Relaxed structures from a DFT study of Ti on Si's site at the Si core of the basal 30° Shockley partial in SiC (P63mc)

They can include metastable forms and reference structures, such as a clean host or a free molecule. Learned potentials proposed many of the starting structures, and made any amorphous part.

The defect in the dipole's cell (C448Si447Ti, charge +1, net moment 1 μB), relaxed in r2SCAN:
896
Lattice="19.1785 -20.1684 -0.681 18.2296 20.1684 0.7312 0 0 12.3107" pbc="T T T"
Si 11.869 0.266 0.047
Si 17.145 0.312 0.033
Si 20.809 -2.201 0.134
C 15.396 -0.329 0.088
C 17.272 -17.956 0.191
Si 20.838 -17.332 0.195
C 20.888 -15.442 0.248
C 20.892 -5.354 0.24
Si 19.1 -4.729 0.228
C 19.047 -2.834 0.159
C 24.404 -2.801 0.188
Si 15.489 -2.218 0.194
Si 26.174 -2.143 0.177
C 15.553 -15.433 0.286
Si 19.116 -14.808 0.26
C 19.141 -12.913 0.29
C 24.502 -12.926 0.312
Si 15.586 -12.286 0.325
Si 20.926 -12.29 0.29
C 15.592 -10.403 0.325
C 20.931 -10.398 0.301
Si 17.369 -9.771 0.301
Si 22.712 -9.765 0.321
C 17.361 -7.879 0.283
C 22.703 -7.862 0.314
Si 15.581 -7.26 0.298
Si 20.915 -7.246 0.281
C 15.561 -5.375 0.271
Si 13.781 -4.755 0.312
Si 24.461 -4.701 0.275
C 13.741 -2.862 0.276
Si 10.25 -2.317 0.337
C 13.806 -12.902 0.365
C 10.258 -10.391 0.429
C 26.288 -10.403 0.381
Si 12.037 -9.773 0.377
Si 28.071 -9.768 0.447
C 12.033 -7.892 0.357
Si 10.253 -7.284 0.418
Si 26.279 -7.219 0.388
C 10.25 -5.413 0.422
C 26.269 -5.307 0.354
C 28.065 -7.851 0.473
Si 8.48 -4.784 0.496
C 8.487 -2.906 0.536
C 31.683 -5.353 0.595
Si 29.914 -4.698 0.557
Si 8.668 0.248 0.592
C 3.223 -2.844 0.666
C 30.033 -2.821 0.7
Si 5.001 -2.221 0.65
Si 31.794 -2.189 0.712
C 5.075 -0.327 0.748
C 31.892 -0.29 0.843
Si 3.328 0.313 0.777
Si 35.427 0.323 0.836
Si 30.162 0.368 0.924
C 3.427 2.203 0.873
Si 7.052 2.788 0.938
C 8.849 2.115 0.989
C 30.212 2.259 1.038
Si 33.746 2.849 0.962
C 7.091 4.686 0.995
Si 5.304 5.338 0.963
Si 7.112 7.859 1.039
Si 28.487 2.979 1.149
Si 10.699 5.297 1.121
Si 32.021 5.38 1.071
C 10.691 7.213 1.122
C 28.491 4.829 1.167
Si 26.71 5.425 1.245
C 26.709 7.299 1.235
Si 12.473 7.853 1.205
Si 28.488 7.907 1.175
C 12.465 9.756 1.214
Si 24.927 10.401 1.229
C 24.93 12.28 1.224
Si 12.477 12.92 1.247
C 24.999 2.254 1.324
C 12.498 4.685 1.258
C 23.183 4.753 1.326
Si 16.077 5.35 1.329
Si 21.402 5.375 1.346
C 16.054 7.246 1.284
C 21.385 7.265 1.311
Si 17.828 7.877 1.305
Si 23.153 7.899 1.287
C 17.82 9.765 1.293
C 23.151 9.777 1.268
Si 14.25 10.389 1.261
Si 19.598 10.4 1.293
C 14.256 12.29 1.281
C 19.606 12.292 1.3
Si 17.831 12.915 1.308
Si 23.16 12.909 1.271
C 17.857 14.805 1.339
C 23.176 14.792 1.301
Si 16.087 15.438 1.339
Si 21.413 15.431 1.337
Si 25.069 0.356 1.449
C 14.341 2.19 1.423
C 19.707 2.216 1.432
Si 12.524 2.786 1.354
Si 17.917 2.838 1.429
Si 23.22 2.868 1.378
C 17.866 4.726 1.36
C 16.14 17.335 1.4
Si 17.93 17.964 1.417
C 23.343 -0.297 1.535
Si 19.806 0.321 1.539
C 18.006 19.86 1.494
C 18.06 -0.321 1.578
Si 14.452 0.299 1.601
C 19.933 -17.959 1.72
Si 18.171 -17.327 1.739
C 16.392 -2.846 1.733
C 21.72 -2.823 1.696
Si 18.146 -2.21 1.687
Si 23.486 -2.183 1.691
C 12.664 -0.351 1.695
C 18.217 -15.439 1.793
Si 16.45 -14.803 1.825
Si 21.794 -14.815 1.797
C 21.819 -12.916 1.827
Si 18.253 -12.289 1.834
Si 23.607 -12.295 1.849
C 18.259 -10.401 1.839
Si 20.038 -9.768 1.837
C 14.694 -7.88 1.846
C 20.028 -7.872 1.822
Si 18.246 -7.253 1.815
C 18.223 -5.365 1.779
C 23.575 -5.337 1.816
Si 16.439 -4.739 1.792
Si 21.775 -4.72 1.774
C 27.22 -2.718 1.79
Si 12.828 -2.233 1.808
C 16.471 -12.912 1.855
Si 12.926 -12.272 1.916
C 12.928 -10.397 1.907
C 23.609 -10.397 1.866
Si 14.703 -9.77 1.867
Si 25.392 -9.764 1.911
C 25.384 -7.851 1.916
Si 12.913 -7.265 1.883
Si 23.593 -7.234 1.857
C 12.894 -5.379 1.867
Si 11.113 -4.757 1.944
Si 27.193 -4.661 1.891
Si 9.365 -9.773 1.976
C 9.363 -7.899 1.963
Si 7.59 -7.275 2.023
Si 28.966 -7.228 2.031
C 7.599 -5.401 2.046
C 28.976 -5.32 2.048
C 11.067 -2.832 1.951
Si 5.84 -4.749 2.106
Si 7.667 -2.258 2.117
Si 32.593 -4.721 2.161
C 5.878 -2.856 2.164
C 32.667 -2.823 2.243
Si 2.353 -2.208 2.216
Si 29.077 -2.155 2.154
C 7.828 -0.367 2.195
Si 34.454 -2.2 2.274
C 2.422 -0.313 2.293
Si 0.671 0.319 2.316
Si 6.027 0.288 2.277
C 34.532 -0.304 2.367
Si 32.779 0.335 2.403
Si 27.641 0.552 2.365
C 6.127 2.175 2.444
Si 4.346 2.82 2.429
C 29.282 -0.285 2.458
C 32.853 2.224 2.499
C 4.395 4.713 2.486
Si 9.782 2.727 2.619
Si 31.107 2.875 2.57
C 9.792 4.646 2.625
C 31.129 4.758 2.619
Si 8.002 5.309 2.558
C 8.009 7.222 2.583
C 27.623 2.37 2.714
Si 29.374 5.423 2.697
C 29.377 7.296 2.707
Si 9.793 7.849 2.651
C 9.787 9.757 2.676
Si 11.57 10.392 2.744
Si 25.853 2.924 2.83
C 25.829 4.792 2.803
Si 13.395 5.33 2.799
Si 24.053 5.4 2.848
C 13.376 7.232 2.759
C 24.044 7.282 2.823
Si 15.155 7.866 2.811
Si 20.494 7.886 2.848
Si 25.817 7.906 2.78
C 15.145 9.759 2.806
C 20.487 9.77 2.831
C 25.816 9.777 2.761
Si 16.927 10.394 2.829
Si 22.263 10.404 2.811
C 11.57 12.301 2.77
C 16.935 12.291 2.842
C 22.269 12.291 2.812
Si 15.157 12.914 2.83
Si 20.498 12.915 2.84
C 11.608 2.136 2.897
C 22.359 2.23 2.937
C 15.192 4.714 2.868
C 20.528 4.736 2.897
Si 18.745 5.362 2.892
C 18.722 7.255 2.851
C 15.185 14.807 2.862
C 20.52 14.802 2.871
Si 18.754 15.436 2.888
C 18.8 17.33 2.946
C 26.062 -0.248 3.006
C 17.038 2.206 2.977
Si 15.239 2.825 2.951
Si 20.575 2.849 2.957
C 15.404 -0.334 3.133
C 20.704 -0.311 3.1
Si 17.148 0.311 3.091
Si 22.448 0.338 3.054
C 19.047 -2.833 3.24
Si 20.809 -2.2 3.214
C 17.275 -17.955 3.271
Si 20.84 -17.332 3.271
C 20.889 -15.442 3.326
Si 19.116 -14.808 3.337
C 15.561 -5.376 3.346
C 20.892 -5.354 3.319
Si 19.1 -4.729 3.307
Si 24.476 -4.694 3.348
C 13.742 -2.867 3.333
C 24.45 -2.788 3.254
Si 15.489 -2.222 3.258
Si 26.238 -2.126 3.266
Si 11.792 0.255 3.296
C 15.555 -15.432 3.365
C 13.807 -12.901 3.444
C 19.141 -12.913 3.368
C 24.5 -12.924 3.39
Si 15.587 -12.285 3.402
Si 20.926 -12.29 3.367
C 15.592 -10.403 3.4
C 20.931 -10.399 3.378
Si 17.369 -9.771 3.378
Si 22.712 -9.766 3.399
C 12.033 -7.892 3.434
C 17.361 -7.879 3.359
C 22.702 -7.864 3.391
Si 15.581 -7.261 3.375
Si 20.915 -7.246 3.36
C 26.282 -5.299 3.424
Si 13.781 -4.757 3.384
C 10.257 -10.39 3.507
C 26.288 -10.405 3.459
Si 12.037 -9.773 3.453
Si 28.07 -9.771 3.525
C 28.066 -7.857 3.55
Si 10.253 -7.286 3.486
Si 26.284 -7.216 3.462
C 10.248 -5.416 3.492
Si 8.477 -4.79 3.585
Si 29.897 -4.703 3.622
C 8.475 -2.917 3.646
Si 10.229 -2.316 3.598
C 31.675 -5.348 3.672
C 3.224 -2.844 3.738
C 29.945 -2.803 3.703
Si 5.003 -2.221 3.72
Si 31.764 -2.189 3.777
C 5.085 -0.326 3.792
Si 3.332 0.312 3.834
Si 8.595 0.263 3.841
C 31.872 -0.292 3.932
Si 35.431 0.323 3.918
C 3.43 2.202 3.948
Si 30.13 0.361 3.992
Si 7.038 2.803 4.022
Si 33.749 2.85 4.041
Si 5.301 5.343 4.042
C 8.813 2.139 4.085
C 30.215 2.244 4.113
C 7.083 4.695 4.074
Si 32.024 5.381 4.15
Si 7.112 7.858 4.116
C 10.219 -0.506 4.16
Si 28.491 2.937 4.226
Si 10.7 5.297 4.196
C 10.691 7.212 4.198
C 12.504 4.689 4.33
C 28.488 4.802 4.251
Si 26.712 5.418 4.322
C 26.71 7.294 4.313
Si 12.474 7.852 4.282
Si 28.488 7.909 4.254
C 12.466 9.754 4.292
C 23.151 9.776 4.345
Si 14.25 10.389 4.339
Si 24.927 10.401 4.306
C 24.931 12.282 4.301
Si 12.475 12.922 4.324
Si 23.16 12.91 4.346
C 25.003 2.264 4.398
Si 12.537 2.797 4.426
C 17.865 4.725 4.438
C 23.184 4.754 4.403
Si 16.075 5.349 4.407
Si 21.403 5.375 4.423
C 16.053 7.246 4.362
C 21.385 7.265 4.389
Si 17.828 7.876 4.383
Si 23.154 7.899 4.364
C 17.819 9.765 4.371
Si 19.598 10.399 4.371
C 14.255 12.292 4.359
C 19.606 12.292 4.378
Si 17.831 12.914 4.387
C 17.858 14.804 4.418
C 23.177 14.792 4.374
Si 16.089 15.437 4.417
Si 21.413 15.432 4.413
Si 25.116 0.38 4.506
C 14.358 2.192 4.495
C 19.704 2.216 4.51
Si 17.913 2.836 4.507
Si 23.221 2.87 4.452
C 16.147 17.334 4.484
Si 17.933 17.964 4.498
C 23.378 -0.29 4.603
Si 19.795 0.321 4.618
C 18.008 19.859 4.576
C 18.041 -0.319 4.657
Si 14.537 0.298 4.663
C 19.937 -17.96 4.798
Si 18.174 -17.328 4.818
Si 21.78 -4.719 4.848
C 16.38 -2.842 4.811
C 21.734 -2.819 4.768
Si 18.138 -2.209 4.764
Si 23.506 -2.18 4.758
C 12.848 -0.366 4.751
C 18.218 -15.439 4.872
Si 16.451 -14.803 4.903
Si 21.791 -14.811 4.875
C 16.471 -12.911 4.933
C 21.817 -12.914 4.905
Si 18.253 -12.289 4.912
Si 23.606 -12.296 4.927
C 18.258 -10.401 4.916
C 23.609 -10.398 4.944
Si 14.707 -9.776 4.945
Si 20.037 -9.769 4.914
C 14.705 -7.894 4.924
C 20.027 -7.873 4.899
Si 18.243 -7.253 4.892
Si 23.595 -7.234 4.932
C 12.927 -5.418 4.944
C 18.219 -5.364 4.856
C 23.58 -5.336 4.887
Si 16.433 -4.737 4.87
C 27.197 -2.731 4.887
Si 12.873 -2.26 4.881
Si 12.926 -12.272 4.993
C 12.928 -10.396 4.985
Si 25.393 -9.764 4.987
C 9.366 -7.891 5.041
C 25.386 -7.85 4.99
Si 12.93 -7.285 4.961
Si 11.154 -4.837 5.018
Si 27.187 -4.667 4.972
C 11.168 -3.008 5.021
Si 9.366 -9.769 5.055
Si 7.589 -7.277 5.102
Si 28.965 -7.231 5.107
C 7.591 -5.405 5.126
C 28.972 -5.323 5.123
Si 5.83 -4.755 5.184
Si 32.587 -4.725 5.236
C 5.845 -2.869 5.243
Si 7.604 -2.251 5.199
Si 29.025 -2.164 5.211
C 32.642 -2.827 5.307
Si 2.361 -2.208 5.294
Si 34.443 -2.202 5.345
C 7.616 -0.357 5.296
C 2.442 -0.313 5.37
C 34.531 -0.306 5.443
Si 0.681 0.318 5.394
Si 5.931 0.304 5.368
C 29.171 -0.267 5.496
Si 32.782 0.333 5.472
C 6.103 2.189 5.524
Si 4.336 2.832 5.509
C 32.854 2.221 5.576
Si 31.109 2.87 5.642
C 4.389 4.721 5.565
Si 8.004 5.309 5.635
Si 9.801 2.74 5.687
C 9.798 4.653 5.702
C 31.129 4.753 5.695
C 8.009 7.221 5.66
Si 9.794 7.847 5.729
C 27.596 2.359 5.789
Si 29.375 5.422 5.768
C 13.375 7.23 5.838
C 29.377 7.294 5.782
C 9.788 9.755 5.754
C 25.817 9.779 5.838
Si 11.57 10.391 5.821
C 11.57 12.301 5.847
C 10.245 -0.515 5.9
Si 25.83 2.933 5.911
C 15.19 4.713 5.949
C 25.825 4.795 5.883
Si 13.393 5.326 5.88
Si 24.049 5.403 5.926
C 18.722 7.256 5.929
C 24.044 7.283 5.901
Si 15.154 7.865 5.889
Si 20.494 7.886 5.925
Si 25.818 7.907 5.857
C 15.144 9.759 5.884
C 20.488 9.771 5.909
Si 16.927 10.394 5.907
Si 22.263 10.404 5.889
C 16.934 12.291 5.92
C 22.271 12.292 5.89
Si 15.155 12.914 5.908
Si 20.498 12.916 5.917
C 15.182 14.808 5.939
C 20.522 14.802 5.948
Si 27.614 0.55 6.003
C 11.639 2.155 5.956
C 22.36 2.23 6.011
Si 15.235 2.824 6.032
Si 20.574 2.849 6.032
C 20.529 4.736 5.973
Si 18.745 5.362 5.969
Si 18.756 15.436 5.966
C 18.806 17.331 6.025
C 25.989 -0.278 6.095
Si 22.454 0.338 6.12
C 17.035 2.207 6.059
C 15.395 -0.329 6.243
C 20.708 -0.311 6.168
Si 11.869 0.266 6.202
Si 17.143 0.312 6.188
C 17.274 -17.956 6.348
C 19.047 -2.834 6.311
C 24.431 -2.799 6.335
Si 15.489 -2.218 6.349
Si 20.809 -2.201 6.284
Si 20.839 -17.332 6.351
C 15.555 -15.433 6.442
C 20.889 -15.442 6.404
Si 19.116 -14.808 6.415
C 19.141 -12.913 6.446
Si 20.926 -12.29 6.446
C 17.36 -7.879 6.438
Si 20.915 -7.246 6.435
C 15.561 -5.375 6.426
C 20.892 -5.355 6.392
Si 19.1 -4.73 6.382
Si 24.468 -4.702 6.426
C 13.741 -2.862 6.431
Si 26.212 -2.159 6.354
C 13.807 -12.903 6.521
C 24.502 -12.927 6.468
Si 15.587 -12.286 6.481
C 15.592 -10.403 6.481
C 20.931 -10.399 6.456
C 26.287 -10.406 6.536
Si 12.037 -9.773 6.532
Si 17.369 -9.771 6.457
Si 22.712 -9.766 6.475
C 12.033 -7.892 6.512
C 22.703 -7.864 6.466
Si 15.581 -7.26 6.454
Si 26.281 -7.22 6.54
C 26.276 -5.305 6.502
Si 13.78 -4.755 6.467
Si 10.25 -2.317 6.493
C 10.257 -10.391 6.584
Si 28.07 -9.773 6.603
C 28.064 -7.859 6.627
Si 10.253 -7.284 6.574
C 10.25 -5.413 6.577
Si 8.48 -4.784 6.652
Si 29.894 -4.706 6.69
C 8.488 -2.906 6.691
C 29.933 -2.801 6.744
Si 8.668 0.248 6.747
C 31.673 -5.349 6.75
C 3.224 -2.845 6.822
Si 5.002 -2.221 6.806
Si 31.756 -2.197 6.846
C 5.076 -0.327 6.904
Si 3.329 0.313 6.933
C 31.872 -0.298 6.991
Si 35.428 0.323 6.993
C 3.427 2.203 7.029
Si 30.148 0.357 7.058
C 8.849 2.115 7.144
Si 7.052 2.787 7.093
Si 33.748 2.848 7.118
Si 5.304 5.337 7.119
C 30.207 2.243 7.184
C 7.091 4.685 7.15
Si 32.023 5.379 7.227
Si 7.112 7.858 7.193
Si 28.493 2.967 7.306
C 28.487 4.816 7.324
Si 10.699 5.297 7.277
C 10.691 7.212 7.278
Si 28.488 7.907 7.331
C 12.498 4.685 7.414
Si 26.708 5.423 7.402
C 16.053 7.246 7.439
C 26.709 7.296 7.39
Si 12.473 7.852 7.36
Si 23.153 7.899 7.442
C 12.465 9.754 7.37
C 17.819 9.766 7.448
C 23.151 9.776 7.423
Si 14.25 10.389 7.416
Si 19.598 10.4 7.449
Si 24.927 10.401 7.385
C 14.254 12.292 7.436
C 24.93 12.28 7.38
Si 12.473 12.921 7.402
Si 23.16 12.909 7.426
C 24.993 2.257 7.479
Si 12.524 2.786 7.51
Si 23.212 2.871 7.532
C 17.866 4.726 7.515
C 23.182 4.754 7.481
Si 16.077 5.35 7.484
Si 21.401 5.375 7.501
C 21.385 7.265 7.467
Si 17.828 7.877 7.46
C 19.605 12.292 7.455
Si 17.83 12.915 7.464
C 17.856 14.805 7.495
C 23.176 14.791 7.457
Si 16.087 15.437 7.494
Si 21.413 15.431 7.493
Si 25.062 0.368 7.609
C 14.341 2.19 7.579
C 19.706 2.216 7.586
Si 17.916 2.838 7.584
C 16.141 17.334 7.555
Si 17.931 17.964 7.572
C 18.059 -0.321 7.731
C 23.344 -0.298 7.686
Si 19.803 0.321 7.692
C 18.006 19.859 7.651
C 21.715 -2.824 7.842
Si 18.146 -2.21 7.84
Si 23.479 -2.189 7.833
Si 14.452 0.299 7.756
C 19.934 -17.959 7.876
Si 18.172 -17.327 7.895
C 18.217 -15.439 7.949
C 18.223 -5.365 7.933
Si 16.438 -4.739 7.947
Si 21.773 -4.721 7.924
C 16.391 -2.846 7.887
C 12.663 -0.351 7.85
Si 16.451 -14.803 7.98
Si 21.794 -14.815 7.952
C 16.472 -12.912 8.011
C 21.819 -12.916 7.983
Si 18.253 -12.289 7.99
Si 23.606 -12.296 8.004
C 18.259 -10.401 7.994
C 23.608 -10.398 8.021
Si 14.703 -9.77 8.022
Si 20.038 -9.769 7.992
C 14.694 -7.881 8.002
C 20.029 -7.872 7.977
Si 12.913 -7.265 8.039
Si 18.246 -7.253 7.97
Si 23.592 -7.237 8.009
C 12.894 -5.379 8.023
C 23.573 -5.34 7.963
Si 27.181 -4.674 8.049
C 27.187 -2.736 7.963
Si 12.828 -2.233 7.963
Si 12.925 -12.273 8.07
C 12.927 -10.398 8.063
Si 9.364 -9.773 8.132
Si 25.391 -9.766 8.064
C 9.363 -7.899 8.118
C 25.383 -7.855 8.066
Si 11.114 -4.757 8.099
C 11.067 -2.832 8.107
Si 7.59 -7.275 8.178
Si 28.963 -7.233 8.183
C 7.599 -5.401 8.201
C 28.969 -5.327 8.195
Si 5.84 -4.749 8.261
Si 32.587 -4.725 8.313
C 5.878 -2.856 8.319
Si 7.667 -2.258 8.273
Si 29.029 -2.184 8.274
C 32.645 -2.824 8.378
Si 2.353 -2.208 8.371
Si 34.444 -2.202 8.419
C 7.828 -0.367 8.351
C 2.422 -0.313 8.449
Si 6.028 0.287 8.432
C 34.522 -0.305 8.519
Si 0.672 0.32 8.471
C 29.224 -0.293 8.579
Si 32.769 0.332 8.553
C 6.127 2.175 8.6
Si 4.346 2.82 8.585
C 4.396 4.713 8.642
Si 27.603 0.541 8.65
C 32.848 2.22 8.651
Si 31.103 2.868 8.724
Si 8.002 5.309 8.714
C 8.008 7.222 8.738
Si 9.782 2.727 8.775
C 9.792 4.646 8.78
C 31.127 4.752 8.771
Si 9.793 7.848 8.807
C 9.787 9.756 8.833
C 27.605 2.353 8.862
Si 29.373 5.419 8.853
C 13.376 7.232 8.915
C 29.376 7.293 8.86
Si 25.817 7.906 8.935
C 25.816 9.777 8.916
Si 11.57 10.391 8.899
C 11.569 12.3 8.925
Si 25.833 2.927 8.992
C 15.192 4.714 9.023
C 25.826 4.791 8.959
Si 13.396 5.33 8.955
Si 18.744 5.362 9.047
Si 24.05 5.401 9.005
C 18.722 7.256 9.007
C 24.044 7.282 8.979
Si 15.155 7.866 8.966
Si 20.493 7.886 9.003
C 15.145 9.759 8.962
C 20.487 9.771 8.986
Si 16.927 10.394 8.984
Si 22.263 10.404 8.966
C 16.934 12.291 8.998
C 22.269 12.291 8.967
Si 15.155 12.914 8.985
Si 20.497 12.915 8.995
C 15.182 14.808 9.016
C 20.52 14.801 9.026
Si 18.753 15.436 9.043
C 11.608 2.136 9.052
C 17.038 2.206 9.132
C 22.355 2.23 9.091
Si 15.239 2.825 9.106
Si 20.572 2.849 9.111
C 20.527 4.736 9.052
C 18.8 17.33 9.101
C 20.698 -0.312 9.249
C 26.033 -0.261 9.167
Si 17.149 0.311 9.245
Si 22.439 0.336 9.207
C 15.404 -0.334 9.288
C 17.272 -17.956 9.424
Si 20.84 -17.332 9.426
C 19.045 -2.834 9.393
C 24.402 -2.796 9.393
Si 15.49 -2.222 9.414
Si 20.805 -2.201 9.366
Si 26.175 -2.156 9.416
C 15.554 -15.433 9.518
C 20.889 -15.442 9.481
Si 19.116 -14.808 9.492
C 19.141 -12.913 9.523
C 24.5 -12.924 9.545
Si 20.926 -12.29 9.523
C 20.931 -10.399 9.533
Si 17.369 -9.771 9.534
C 17.361 -7.879 9.514
C 22.703 -7.864 9.546
Si 15.582 -7.261 9.531
Si 20.915 -7.246 9.514
C 15.562 -5.376 9.501
C 20.892 -5.354 9.472
Si 13.782 -4.757 9.539
Si 19.099 -4.73 9.461
Si 24.461 -4.7 9.499
C 13.742 -2.867 9.488
Si 11.792 0.255 9.451
C 13.807 -12.903 9.598
Si 15.587 -12.286 9.557
C 15.592 -10.403 9.555
C 26.287 -10.403 9.614
Si 12.037 -9.773 9.608
Si 22.712 -9.766 9.554
C 12.033 -7.893 9.589
Si 10.253 -7.286 9.642
Si 26.277 -7.225 9.614
C 10.248 -5.416 9.648
C 26.265 -5.319 9.57
C 10.257 -10.39 9.662
Si 28.071 -9.769 9.682
C 28.065 -7.852 9.707
Si 8.477 -4.79 9.74
C 31.678 -5.356 9.828
Si 29.901 -4.716 9.756
C 8.475 -2.917 9.802
C 29.976 -2.838 9.758
Si 10.23 -2.316 9.753
C 3.223 -2.844 9.893
Si 5.003 -2.221 9.875
Si 31.762 -2.192 9.924
C 5.085 -0.326 9.947
Si 3.332 0.312 9.989
Si 8.595 0.263 9.997
C 31.853 -0.294 10.077
Si 35.428 0.323 10.07
C 3.43 2.202 10.103
Si 30.109 0.361 10.168
C 8.814 2.139 10.241
Si 7.038 2.803 10.178
Si 33.746 2.849 10.195
C 7.083 4.696 10.23
Si 5.301 5.343 10.197
C 10.219 -0.506 10.316
C 30.203 2.245 10.262
Si 32.023 5.379 10.304
Si 7.112 7.859 10.271
Si 28.477 2.933 10.397
C 28.483 4.8 10.401
Si 10.7 5.297 10.351
C 10.691 7.213 10.354
Si 12.473 7.853 10.438
Si 28.487 7.909 10.408
C 12.465 9.755 10.448
C 12.504 4.689 10.485
Si 26.709 5.419 10.48
C 16.053 7.245 10.517
C 21.384 7.266 10.544
C 26.71 7.295 10.468
Si 17.828 7.876 10.538
Si 23.153 7.899 10.52
C 17.819 9.765 10.526
C 23.151 9.777 10.5
Si 14.25 10.388 10.494
Si 19.598 10.399 10.527
Si 24.927 10.402 10.462
C 14.255 12.29 10.514
C 19.605 12.292 10.533
C 24.93 12.282 10.456
Si 12.476 12.918 10.479
Si 17.83 12.915 10.542
Si 23.16 12.91 10.501
C 23.176 14.792 10.529
C 24.994 2.261 10.554
Si 12.538 2.797 10.581
Si 23.216 2.87 10.609
C 17.865 4.725 10.594
C 23.181 4.755 10.559
Si 16.075 5.349 10.562
Si 21.401 5.376 10.578
C 17.856 14.805 10.572
Si 16.087 15.437 10.571
Si 21.413 15.432 10.568
C 16.14 17.334 10.631
Si 17.93 17.964 10.65
C 23.355 -0.292 10.749
Si 25.092 0.373 10.677
C 14.358 2.192 10.651
C 19.704 2.215 10.666
Si 17.913 2.836 10.663
C 18.005 19.859 10.729
C 18.041 -0.32 10.812
Si 14.537 0.298 10.819
Si 19.794 0.32 10.773
C 21.721 -2.822 10.924
Si 18.139 -2.209 10.919
Si 23.486 -2.181 10.912
C 12.848 -0.366 10.907
C 19.936 -17.96 10.952
Si 18.172 -17.328 10.972
C 18.217 -15.439 11.026
Si 21.791 -14.811 11.03
Si 18.244 -7.253 11.048
C 18.22 -5.364 11.012
C 23.576 -5.337 11.044
Si 16.434 -4.737 11.026
Si 21.775 -4.719 11.004
C 16.381 -2.842 10.966
C 27.034 -2.781 10.99
Si 12.873 -2.26 11.037
Si 16.45 -14.803 11.058
C 16.471 -12.911 11.088
C 21.817 -12.914 11.061
Si 12.925 -12.272 11.147
Si 18.253 -12.289 11.067
Si 23.606 -12.295 11.083
C 12.928 -10.396 11.14
C 18.259 -10.401 11.072
C 23.608 -10.398 11.1
Si 14.708 -9.776 11.1
Si 20.038 -9.769 11.07
Si 25.392 -9.764 11.144
C 14.705 -7.893 11.079
C 20.028 -7.872 11.055
C 25.384 -7.851 11.148
Si 12.93 -7.285 11.116
Si 23.593 -7.235 11.088
C 12.928 -5.418 11.1
Si 27.144 -4.674 11.118
Si 9.366 -9.769 11.21
C 9.366 -7.891 11.197
Si 11.154 -4.837 11.174
C 11.168 -3.008 11.176
Si 7.589 -7.277 11.257
Si 28.962 -7.217 11.265
C 7.591 -5.405 11.281
C 28.965 -5.287 11.28
Si 5.83 -4.755 11.339
Si 32.59 -4.725 11.39
C 5.845 -2.869 11.399
Si 7.604 -2.251 11.355
Si 2.359 -2.208 11.449
Ti 28.976 -2.206 11.393
C 32.646 -2.825 11.459
Si 34.445 -2.202 11.497
C 7.616 -0.357 11.451
C 2.441 -0.313 11.525
Si 0.679 0.318 11.548
Si 5.931 0.304 11.524
C 34.527 -0.305 11.592
Si 32.778 0.334 11.627
C 29.187 -0.2 11.708
C 6.102 2.189 11.68
C 32.849 2.222 11.727
Si 4.336 2.832 11.665
C 4.389 4.721 11.72
Si 9.801 2.74 11.842
Si 31.103 2.871 11.801
C 31.128 4.755 11.847
Si 8.004 5.31 11.791
C 8.009 7.222 11.816
C 27.587 2.376 11.942
C 9.798 4.654 11.857
Si 29.374 5.424 11.922
C 29.377 7.296 11.934
Si 9.793 7.848 11.884
C 9.787 9.756 11.91
C 25.82 4.8 12.038
Si 13.393 5.326 12.036
C 13.375 7.23 11.994
Si 15.154 7.865 12.044
Si 25.817 7.907 12.012
C 15.145 9.758 12.039
C 25.817 9.78 11.993
Si 11.568 10.394 11.977
Si 22.263 10.404 12.044
C 11.567 12.306 12.004
C 22.27 12.292 12.045
C 10.246 -0.515 12.055
C 11.639 2.155 12.111
Si 25.833 2.935 12.064
C 15.19 4.713 12.104
C 20.529 4.736 12.129
Si 18.745 5.362 12.124
Si 24.048 5.404 12.082
C 18.722 7.255 12.084
C 24.042 7.285 12.056
Si 20.494 7.886 12.081
C 20.488 9.771 12.064
Si 16.927 10.394 12.062
C 16.934 12.291 12.075
Si 15.156 12.914 12.063
Si 20.498 12.916 12.073
C 15.184 14.807 12.094
C 20.521 14.803 12.103
Si 18.755 15.436 12.121
C 25.946 -0.281 12.214
C 17.036 2.207 12.215
C 22.359 2.23 12.169
Si 15.235 2.823 12.187
Si 20.575 2.849 12.189
C 18.803 17.331 12.178
C 20.705 -0.312 12.325
Si 22.45 0.336 12.278
Si 27.59 0.56 12.311
